Relaxed structures: Li3RhO4

Biaxial strain was applied to Li3RhO4 in the (010) plane. Positive strain is tensile. The atoms and the rest of the lattice relaxed, so that the only stress is the imposed one.

Li3RhO4 (Cmmm), spin-polarized, relaxed in HSE06:
{"group": "Cmmm", "cell": {"a": 5.918, "b": 7.933, "c": 2.98}, "sites": [["Li", "2a", 0, 0, 0], ["Li", "4f", 0.25, 0.25, 0.5], ["O", "4h", 0.2273, 0.5, 0.5], ["O", "4i", 0, 0.267, 0], ["Rh", "2b", 0, 0.5, 0]]}

Li3RhO4 (Cmmm), spin-polarized, relaxed in PBEsol:
{"group": "Cmmm", "cell": {"a": 5.856, "b": 7.991, "c": 2.972}, "sites": [["Li", "2a", 0, 0, 0], ["Li", "4f", 0.25, 0.25, 0.5], ["O", "4h", 0.2311, 0.5, 0.5], ["O", "4i", 0, 0.2646, 0], ["Rh", "2b", 0, 0.5, 0]]}

Li3RhO4 (Cmmm), spin-polarized, relaxed in r2SCAN+D3(BJ):
{"group": "Cmmm", "cell": {"a": 5.832, "b": 7.94, "c": 2.966}, "sites": [["Li", "2a", 0, 0, 0], ["Li", "4f", 0.25, 0.25, 0.5], ["O", "4h", 0.2336, 0.5, 0.5], ["O", "4i", 0, 0.2642, 0], ["Rh", "2b", 0, 0.5, 0]]}

Li3RhO4 (Cmmm), spin-polarized, relaxed in revPBE0:
{"group": "Cmmm", "cell": {"a": 5.977, "b": 7.993, "c": 2.999}, "sites": [["Li", "2a", 0, 0, 0], ["Li", "4f", 0.25, 0.25, 0.5], ["O", "4h", 0.2258, 0.5, 0.5], ["O", "4i", 0, 0.2684, 0], ["Rh", "2b", 0, 0.5, 0]]}

Li3RhO4 (Cmmm), -2% biaxial strain in the (010) plane, spin-polarized, relaxed in HSE06:
{"group": "Cmmm", "cell": {"a": 5.799, "b": 8.083, "c": 2.92}, "sites": [["Li", "2a", 0, 0, 0], ["Li", "4f", 0.25, 0.25, 0.5], ["O", "4h", 0.2348, 0.5, 0.5], ["O", "4i", 0, 0.2713, 0], ["Rh", "2b", 0, 0.5, 0]]}

Li3RhO4 (Cmmm), -2% biaxial strain in the (010) plane, spin-polarized, relaxed in PBEsol:
{"group": "Cmmm", "cell": {"a": 5.739, "b": 8.128, "c": 2.913}, "sites": [["Li", "2a", 0, 0, 0], ["Li", "4f", 0.25, 0.25, 0.5], ["O", "4h", 0.2386, 0.5, 0.5], ["O", "4i", 0, 0.2684, 0], ["Rh", "2b", 0, 0.5, 0]]}

Li3RhO4 (Cmmm), -2% biaxial strain in the (010) plane, spin-polarized, relaxed in r2SCAN:
{"group": "Cmmm", "cell": {"a": 5.767, "b": 8.118, "c": 2.923}, "sites": [["Li", "2a", 0, 0, 0], ["Li", "4f", 0.25, 0.25, 0.5], ["O", "4h", 0.2388, 0.5, 0.5], ["O", "4i", 0, 0.2689, 0], ["Rh", "2b", 0, 0.5, 0]]}

Li3RhO4 (Cmmm), -2% biaxial strain in the (010) plane, spin-polarized, relaxed in r2SCAN+D3(BJ):
{"group": "Cmmm", "cell": {"a": 5.715, "b": 8.063, "c": 2.907}, "sites": [["Li", "2a", 0, 0, 0], ["Li", "4f", 0.25, 0.25, 0.5], ["O", "4h", 0.2407, 0.5, 0.5], ["O", "4i", 0, 0.2676, 0], ["Rh", "2b", 0, 0.5, 0]]}

Li3RhO4 (Cmmm), -2% biaxial strain in the (010) plane, spin-polarized, relaxed in revPBE0:
{"group": "Cmmm", "cell": {"a": 5.857, "b": 8.153, "c": 2.939}, "sites": [["Li", "2a", 0, 0, 0], ["Li", "4f", 0.25, 0.25, 0.5], ["O", "4h", 0.2332, 0.5, 0.5], ["O", "4i", 0, 0.2729, 0], ["Rh", "2b", 0, 0.5, 0]]}

Li3RhO4 (Cmmm), -1% biaxial strain in the (010) plane, spin-polarized, relaxed in HSE06:
{"group": "Cmmm", "cell": {"a": 5.859, "b": 8.005, "c": 2.95}, "sites": [["Li", "2a", 0, 0, 0], ["Li", "4f", 0.25, 0.25, 0.5], ["O", "4h", 0.2311, 0.5, 0.5], ["O", "4i", 0, 0.2691, 0], ["Rh", "2b", 0, 0.5, 0]]}

Li3RhO4 (Cmmm), -1% biaxial strain in the (010) plane, spin-polarized, relaxed in PBEsol:
{"group": "Cmmm", "cell": {"a": 5.798, "b": 8.057, "c": 2.943}, "sites": [["Li", "2a", 0, 0, 0], ["Li", "4f", 0.25, 0.25, 0.5], ["O", "4h", 0.2348, 0.5, 0.5], ["O", "4i", 0, 0.2664, 0], ["Rh", "2b", 0, 0.5, 0]]}

Li3RhO4 (Cmmm), -1% biaxial strain in the (010) plane, spin-polarized, relaxed in r2SCAN:
{"group": "Cmmm", "cell": {"a": 5.826, "b": 8.047, "c": 2.953}, "sites": [["Li", "2a", 0, 0, 0], ["Li", "4f", 0.25, 0.25, 0.5], ["O", "4h", 0.2351, 0.5, 0.5], ["O", "4i", 0, 0.267, 0], ["Rh", "2b", 0, 0.5, 0]]}

Li3RhO4 (Cmmm), -1% biaxial strain in the (010) plane, spin-polarized, relaxed in r2SCAN+D3(BJ):
{"group": "Cmmm", "cell": {"a": 5.774, "b": 7.999, "c": 2.936}, "sites": [["Li", "2a", 0, 0, 0], ["Li", "4f", 0.25, 0.25, 0.5], ["O", "4h", 0.2371, 0.5, 0.5], ["O", "4i", 0, 0.2658, 0], ["Rh", "2b", 0, 0.5, 0]]}

Li3RhO4 (Cmmm), -1% biaxial strain in the (010) plane, spin-polarized, relaxed in revPBE0:
{"group": "Cmmm", "cell": {"a": 5.916, "b": 8.07, "c": 2.969}, "sites": [["Li", "2a", 0, 0, 0], ["Li", "4f", 0.25, 0.25, 0.5], ["O", "4h", 0.2295, 0.5, 0.5], ["O", "4i", 0, 0.2705, 0], ["Rh", "2b", 0, 0.5, 0]]}

Li3RhO4 (Cmmm), +1% biaxial strain in the (010) plane, spin-polarized, relaxed in HSE06:
{"group": "Cmmm", "cell": {"a": 5.977, "b": 7.868, "c": 3.01}, "sites": [["Li", "2a", 0, 0, 0], ["Li", "4f", 0.25, 0.25, 0.5], ["O", "4h", 0.2237, 0.5, 0.5], ["O", "4i", 0, 0.2651, 0], ["Rh", "2b", 0, 0.5, 0]]}

Li3RhO4 (Cmmm), +1% biaxial strain in the (010) plane, spin-polarized, relaxed in PBEsol:
{"group": "Cmmm", "cell": {"a": 5.915, "b": 7.93, "c": 3.002}, "sites": [["Li", "2a", 0, 0, 0], ["Li", "4f", 0.25, 0.25, 0.5], ["O", "4h", 0.2274, 0.5, 0.5], ["O", "4i", 0, 0.2629, 0], ["Rh", "2b", 0, 0.5, 0]]}

Li3RhO4 (Cmmm), +1% biaxial strain in the (010) plane, spin-polarized, relaxed in r2SCAN:
{"group": "Cmmm", "cell": {"a": 5.944, "b": 7.922, "c": 3.012}, "sites": [["Li", "2a", 0, 0, 0], ["Li", "4f", 0.25, 0.25, 0.5], ["O", "4h", 0.2279, 0.5, 0.5], ["O", "4i", 0, 0.2634, 0], ["Rh", "2b", 0, 0.5, 0]]}

Li3RhO4 (Cmmm), +1% biaxial strain in the (010) plane, spin-polarized, relaxed in r2SCAN+D3(BJ):
{"group": "Cmmm", "cell": {"a": 5.89, "b": 7.884, "c": 2.996}, "sites": [["Li", "2a", 0, 0, 0], ["Li", "4f", 0.25, 0.25, 0.5], ["O", "4h", 0.23, 0.5, 0.5], ["O", "4i", 0, 0.2626, 0], ["Rh", "2b", 0, 0.5, 0]]}

Li3RhO4 (Cmmm), +1% biaxial strain in the (010) plane, spin-polarized, relaxed in revPBE0:
{"group": "Cmmm", "cell": {"a": 6.036, "b": 7.926, "c": 3.029}, "sites": [["Li", "2a", 0, 0, 0], ["Li", "4f", 0.25, 0.25, 0.5], ["O", "4h", 0.2222, 0.5, 0.5], ["O", "4i", 0, 0.2664, 0], ["Rh", "2b", 0, 0.5, 0]]}

Li3RhO4 (Cmmm), +2% biaxial strain in the (010) plane, spin-polarized, relaxed in HSE06:
{"group": "Cmmm", "cell": {"a": 6.036, "b": 7.808, "c": 3.039}, "sites": [["Li", "2a", 0, 0, 0], ["Li", "4f", 0.25, 0.25, 0.5], ["O", "4h", 0.2201, 0.5, 0.5], ["O", "4i", 0, 0.2634, 0], ["Rh", "2b", 0, 0.5, 0]]}

Li3RhO4 (Cmmm), +2% biaxial strain in the (010) plane, spin-polarized, relaxed in PBEsol:
{"group": "Cmmm", "cell": {"a": 5.974, "b": 7.874, "c": 3.032}, "sites": [["Li", "2a", 0, 0, 0], ["Li", "4f", 0.25, 0.25, 0.5], ["O", "4h", 0.2237, 0.5, 0.5], ["O", "4i", 0, 0.2613, 0], ["Rh", "2b", 0, 0.5, 0]]}

Li3RhO4 (Cmmm), +2% biaxial strain in the (010) plane, spin-polarized, relaxed in r2SCAN:
{"group": "Cmmm", "cell": {"a": 6.003, "b": 7.867, "c": 3.042}, "sites": [["Li", "2a", 0, 0, 0], ["Li", "4f", 0.25, 0.25, 0.5], ["O", "4h", 0.2243, 0.5, 0.5], ["O", "4i", 0, 0.2618, 0], ["Rh", "2b", 0, 0.5, 0]]}

Li3RhO4 (Cmmm), +2% biaxial strain in the (010) plane, spin-polarized, relaxed in r2SCAN+D3(BJ):
{"group": "Cmmm", "cell": {"a": 5.949, "b": 7.832, "c": 3.025}, "sites": [["Li", "2a", 0, 0, 0], ["Li", "4f", 0.25, 0.25, 0.5], ["O", "4h", 0.2264, 0.5, 0.5], ["O", "4i", 0, 0.2611, 0], ["Rh", "2b", 0, 0.5, 0]]}

Li3RhO4 (Cmmm), +2% biaxial strain in the (010) plane, spin-polarized, relaxed in revPBE0:
{"group": "Cmmm", "cell": {"a": 6.096, "b": 7.863, "c": 3.059}, "sites": [["Li", "2a", 0, 0, 0], ["Li", "4f", 0.25, 0.25, 0.5], ["O", "4h", 0.2186, 0.5, 0.5], ["O", "4i", 0, 0.2646, 0], ["Rh", "2b", 0, 0.5, 0]]}

Li3RhO4 (Cmmm), +2% biaxial strain in the (010) plane, other dimensions held, spin-polarized, relaxed in HSE06:
{"group": "Cmmm", "cell": {"a": 6.036, "b": 7.933, "c": 3.039}, "sites": [["Li", "2a", 0, 0, 0], ["Li", "4f", 0.25, 0.25, 0.5], ["O", "4h", 0.221, 0.5, 0.5], ["O", "4i", 0, 0.2667, 0], ["Rh", "2b", 0, 0.5, 0]]}

Li3RhO4 (Cmmm), +2% biaxial strain in the (010) plane, other dimensions held, spin-polarized, relaxed in PBEsol:
{"group": "Cmmm", "cell": {"a": 5.974, "b": 7.991, "c": 3.032}, "sites": [["Li", "2a", 0, 0, 0], ["Li", "4f", 0.25, 0.25, 0.5], ["O", "4h", 0.2244, 0.5, 0.5], ["O", "4i", 0, 0.2643, 0], ["Rh", "2b", 0, 0.5, 0]]}

Li3RhO4 (Cmmm), +2% biaxial strain in the (010) plane, other dimensions held, spin-polarized, relaxed in r2SCAN:
{"group": "Cmmm", "cell": {"a": 6.003, "b": 7.983, "c": 3.042}, "sites": [["Li", "2a", 0, 0, 0], ["Li", "4f", 0.25, 0.25, 0.5], ["O", "4h", 0.2251, 0.5, 0.5], ["O", "4i", 0, 0.2648, 0], ["Rh", "2b", 0, 0.5, 0]]}

Li3RhO4 (Cmmm), +2% biaxial strain in the (010) plane, other dimensions held, spin-polarized, relaxed in r2SCAN+D3(BJ):
{"group": "Cmmm", "cell": {"a": 5.949, "b": 7.939, "c": 3.025}, "sites": [["Li", "2a", 0, 0, 0], ["Li", "4f", 0.25, 0.25, 0.5], ["O", "4h", 0.2272, 0.5, 0.5], ["O", "4i", 0, 0.2638, 0], ["Rh", "2b", 0, 0.5, 0]]}

Li3RhO4 (Cmmm), +2% biaxial strain in the (010) plane, other dimensions held, spin-polarized, relaxed in revPBE0:
{"group": "Cmmm", "cell": {"a": 6.096, "b": 7.995, "c": 3.059}, "sites": [["Li", "2a", 0, 0, 0], ["Li", "4f", 0.25, 0.25, 0.5], ["O", "4h", 0.2196, 0.5, 0.5], ["O", "4i", 0, 0.2681, 0], ["Rh", "2b", 0, 0.5, 0]]}
